Relaxed point defects in HfIrSn (P-62m)

Each is one defect in a periodic cell, named by the atoms that it adds and removes. Nearby atoms may have rearranged, and its site needn't be the most stable one. Unless it was free, the lattice is the bulk crystal's, which may come from another functional.

One interstitial He atom (HeHf6Ir6Sn6), relaxed in r2SCAN with the lattice free:
19
Lattice="3.7219 6.2901 0 -3.6644 6.257 0 0 0 7.4958" pbc="T T T"
Hf -1.001 6.297 0
Ir 3.629 6.33 0
He 0.772 6.938 0
Hf 2.219 8.798 0
Hf -1.313 10.051 0
Ir -0.015 4.263 1.548
Sn 1.015 1.765 1.869
Sn 1.016 10.893 1.891
Sn 1.758 6.323 2.002
Ir 0.02 8.441 2.228
Hf -1.325 2.602 3.748
Hf 2.185 3.871 3.748
Hf -0.751 6.191 3.748
Ir -3.594 6.327 3.748
Ir 0.02 8.441 5.268
Sn 1.758 6.323 5.494
Sn 1.015 1.765 5.627
Sn 1.016 10.893 5.605
Ir -0.015 4.263 5.947

One Hf vacancy (Hf17Ir18Sn18), relaxed in r2SCAN:
53
Lattice="3.6493 -6.3208 7.4021 -7.2986 0 7.4021 -3.6493 -6.3208 -7.4021" pbc="T T T"
Ir -3.616 -6.321 -3.756
Sn -5.694 -6.321 -1.918
Sn -2.745 -7.983 -1.808
Sn -2.745 -4.659 -1.808
Hf -0.805 -6.321 -0.058
Hf -1.404 -10.153 -0.038
Hf -5.315 -8.782 0.008
Ir -3.835 -6.321 0.014
Hf -5.315 -3.86 0.008
Hf -1.404 -2.488 -0.038
Ir 0.004 -8.424 1.621
Ir 0.004 -4.218 1.621
Ir -3.652 -10.543 1.848
Sn -2.699 -8.023 1.768
Sn -5.828 -6.321 1.832
Sn -2.699 -4.619 1.768
Ir -3.652 -2.099 1.848
Ir -7.294 -8.564 2.166
Ir -7.294 -4.077 2.166
Hf -0.748 -6.321 3.536
Hf -1.286 -10.046 3.631
Ir -3.649 -6.321 3.621
Hf -1.286 -2.595 3.631
Hf -5.044 -8.763 3.695
Hf -5.044 -3.879 3.695
Hf -8.116 -6.321 3.77
Ir -3.534 -10.41 5.224
Ir -3.534 -2.231 5.224
Sn -2.609 -7.931 5.518
Sn -2.609 -4.711 5.518
Sn -6.159 -10.919 5.631
Ir -7.332 -8.428 5.564
Sn -5.564 -6.321 5.57
Sn 1.506 -6.321 5.553
Ir -7.332 -4.214 5.564
Sn -6.159 -1.723 5.631
Ir -0.022 -8.483 5.858
Ir -0.022 -4.159 5.858
Ir 3.529 -6.321 7.248
Hf -4.895 -8.878 7.438
Ir -3.617 -6.321 7.442
Hf -4.895 -3.764 7.438
Hf -0.809 -6.321 7.516
Sn -6.227 -11.016 9.106
Sn -6.227 -1.626 9.106
Sn 1.732 -6.321 9.248
Sn -5.569 -6.321 9.256
Sn -2.681 -7.95 9.385
Sn -2.681 -4.692 9.385
Hf -0.753 -6.321 11.097
Hf -5.188 -8.814 11.18
Hf -5.188 -3.827 11.18
Ir -3.693 -6.321 11.308

One Ir vacancy (Hf18Ir17Sn18), relaxed in r2SCAN:
53
Lattice="3.6493 -6.3208 7.4021 -7.2986 0 7.4021 -3.6493 -6.3208 -7.4021" pbc="T T T"
Ir -3.665 -6.349 -3.705
Sn -2.669 -8.027 -1.865
Sn -2.688 -4.642 -1.853
Sn -5.633 -6.338 -1.828
Hf -1.564 -10.191 -0.078
Hf -0.745 -6.192 -0.078
Ir -10.941 -6.318 0.009
Ir -3.65 -6.328 0.009
Hf -5.203 -3.871 -0.007
Hf -1.345 -2.57 -0.007
Hf -4.962 -8.86 0.053
Hf -8.093 -6.188 0.053
Ir -3.649 -2.107 1.521
Ir -7.299 -8.428 1.619
Sn -5.62 -6.297 1.849
Sn -2.658 -4.616 1.837
Sn 0.866 -10.806 1.864
Sn -2.493 -7.988 1.864
Ir -3.611 -10.493 2.11
Ir 0.017 -4.268 2.11
Ir -7.354 -4.202 2.11
Hf -5.149 -8.746 3.658
Hf -8.097 -6.407 3.658
Ir -3.666 -6.293 3.697
Hf -4.981 -3.743 3.693
Hf -1.567 -2.442 3.693
Hf -1.391 -10.132 3.768
Hf -0.781 -6.371 3.768
Ir -3.641 -10.517 5.264
Ir -7.318 -4.216 5.264
Ir 0.011 -4.23 5.264
Sn -6.311 -10.939 5.537
Sn -2.676 -7.993 5.549
Sn -5.617 -6.317 5.537
Sn 1.715 -6.327 5.549
Sn -2.672 -4.594 5.574
Sn -6.292 -1.71 5.574
Ir -7.299 -8.428 5.716
Ir 0 -8.428 5.722
Ir -3.649 -2.107 5.883
Hf -4.99 -8.901 7.324
Ir -3.655 -6.317 7.411
Hf -0.751 -6.2 7.395
Hf -5.192 -3.914 7.455
Sn -2.668 -8.032 9.239
Sn 1.677 -6.315 9.239
Sn -5.672 -6.489 9.266
Sn -2.644 -4.626 9.251
Sn -6.334 -1.718 9.251
Hf -0.751 -6.457 11.095
Ir -3.617 -6.32 11.099
Hf -5 -3.809 11.06
Hf -5.127 -8.78 11.17
